Relaxed structures from a DFT study of the aqueous cleavage of the Si-Si bond of SiH(OH)-Si on an edge of a ten-atom cage cut from silicon and capped with H, as on a (100) face (a cluster model of silicon) by HF2⁻; 3 further explicit waters

They can include metastable forms and fragments. Learned potentials proposed many of the starting structures.

The reactants' complex (2 F, 23 H, 4 O and 10 Si atoms, charge -1, singlet), relaxed in B3LYP-D4 in a continuum of water:
39
pbc="F F F"
O -2.093 -1.534 -0.52
Si -1.431 -0.585 0.677
Si -0.378 1.333 -0.188
Si 1.522 0.756 -1.438
Si 3.027 -0.436 -0.088
Si 3.69 0.927 1.704
Si 1.812 1.538 2.971
Si 0.298 2.695 1.602
Si 0.781 -0.401 3.797
Si 0.099 -1.771 2.015
Si 1.994 -2.363 0.764
F -2.193 0.674 -4.132
F -0.897 -1.155 -4.567
O -4.424 2.115 -0.551
O -0.602 -2.632 -2.407
O -3.842 -0.055 -2.131
H -1.489 -1.944 -1.208
H -2.584 -0.163 1.517
H -1.332 2.094 -1.048
H 2.186 1.994 -1.934
H 1.144 -0.061 -2.622
H 4.225 -0.825 -0.89
H 4.368 2.148 1.185
H 4.663 0.196 2.563
H 2.231 2.408 4.109
H -0.889 3.106 2.403
H 0.943 3.931 1.078
H 1.736 -1.148 4.663
H -0.396 -0.031 4.632
H -0.55 -3.003 2.554
H 1.604 -3.262 -0.36
H 2.956 -3.11 1.622
H -1.549 -0.222 -4.355
H -4.19 1.345 -1.128
H -3.588 2.587 -0.427
H 0.342 -2.673 -2.192
H -0.664 -2.074 -3.226
H -3.273 -0.631 -1.575
H -3.256 0.231 -2.869

The products' complex (2 F, 23 H, 4 O and 10 Si atoms, charge -1, singlet), relaxed in B3LYP-D4 in a continuum of water:
39
pbc="F F F"
O 1.905 1.731 0.918
Si 1.823 0.041 1.06
Si -0.242 -1.007 1.443
Si -0.296 -3.06 0.309
Si -0.249 -2.868 -2.029
Si -2.057 -1.553 -2.729
Si -1.875 0.571 -1.756
Si -1.94 0.361 0.582
Si 0.034 1.65 -2.606
Si 1.664 0.257 -3.569
Si 1.756 -1.99 -2.887
F 1.444 -0.097 -0.667
F 2.174 0.192 2.776
O -2.128 0.573 4.65
O 0.435 1.563 4.417
O 0.341 3.442 2.381
H -0.541 3.397 1.98
H 3.087 -0.71 0.851
H -0.553 -1.286 2.876
H 0.853 -3.908 0.741
H -1.534 -3.815 0.666
H -0.417 -4.241 -2.596
H -2.06 -1.435 -4.215
H -3.342 -2.193 -2.328
H -3.062 1.381 -2.168
H -3.284 -0.187 0.931
H -1.868 1.723 1.185
H 0.654 2.522 -1.57
H -0.444 2.582 -3.672
H 1.453 0.276 -5.048
H 2.083 -2.802 -4.099
H 2.88 -2.203 -1.937
H 1.763 2.033 0.007
H -1.201 0.909 4.569
H -2.54 1.15 5.311
H 0.896 2.839 1.827
H 0.336 2.314 3.786
H 1.053 0.968 3.944
H 2.999 0.879 -3.334

An intermediate (2 F, 23 H, 4 O and 10 Si atoms, charge -1, singlet), relaxed in B3LYP-D4 in a continuum of water:
39
pbc="F F F"
O 1.573 0.188 -2.514
Si 0.915 -0.413 -1.044
Si -1.151 -1.541 -0.885
Si -2.72 -0.326 0.363
Si -1.835 0.133 2.491
Si -1.422 -1.909 3.575
Si 0.139 -3.166 2.352
Si -0.766 -3.574 0.224
Si 2.132 -1.932 2.218
Si 1.74 0.098 1.106
Si 0.191 1.317 2.377
F 0.037 3.071 -4.856
F -0.009 1.216 -1.035
O 1.86 2.686 -3.372
O 1.186 3.62 -0.912
O -1.756 1.868 -3.046
H 1.777 1.733 -3.077
H 1.738 -1.717 -1.168
H -1.728 -1.852 -2.23
H -3.988 -1.091 0.554
H -3.085 0.948 -0.316
H -2.827 0.909 3.295
H -0.905 -1.657 4.951
H -2.692 -2.679 3.714
H 0.388 -4.459 3.057
H -2.029 -4.349 0.398
H 0.166 -4.435 -0.559
H 3.169 -2.733 1.507
H 2.634 -1.706 3.605
H 3.03 0.855 1.051
H 0.672 1.529 3.775
H -0.049 2.668 1.797
H 2.205 -0.433 -2.904
H 0.522 4.323 -0.85
H 1.676 3.196 -2.541
H 0.856 2.912 -4.209
H 0.681 2.779 -0.831
H -1.198 2.291 -3.728
H -1.129 1.633 -2.332

An intermediate (2 F, 23 H, 4 O and 10 Si atoms, charge -1, singlet), relaxed in B3LYP-D4 in a continuum of water:
39
pbc="F F F"
O 0.704 -1.761 1.813
Si 1.336 -2.782 0.697
Si 1.069 -2.117 -1.535
Si -1.004 -2.806 -2.415
Si -2.627 -1.127 -2.616
Si -1.601 0.691 -3.685
Si -0.076 1.66 -2.191
Si 1.676 0.144 -1.809
Si -1.185 2.153 -0.182
Si -1.714 0.15 0.93
Si -3.458 -0.514 -0.506
F 0.605 -4.238 0.871
F 0.479 1.145 4.68
O 3.216 1.66 2.098
O 1.181 3.265 3.049
O 2.077 -0.272 3.61
H -0.088 -1.171 1.528
H 2.743 -3.025 1.091
H 2.107 -2.921 -2.251
H -0.721 -3.369 -3.768
H -1.511 -3.933 -1.58
H -3.7 -1.673 -3.504
H -2.626 1.703 -4.072
H -0.925 0.25 -4.94
H 0.535 2.869 -2.823
H 2.462 0.556 -0.608
H 2.62 0.194 -2.964
H -2.306 3.084 -0.538
H -0.234 3.01 0.598
H -2.567 0.726 2.049
H -4.55 0.481 -0.767
H -4.172 -1.729 0.002
H 1.167 0.496 4.225
H 3.049 1.466 1.162
H 2.52 2.315 2.352
H 0.812 2.589 3.657
H 0.53 3.333 2.33
H 2.581 0.363 3.03
H 1.595 -0.865 2.979
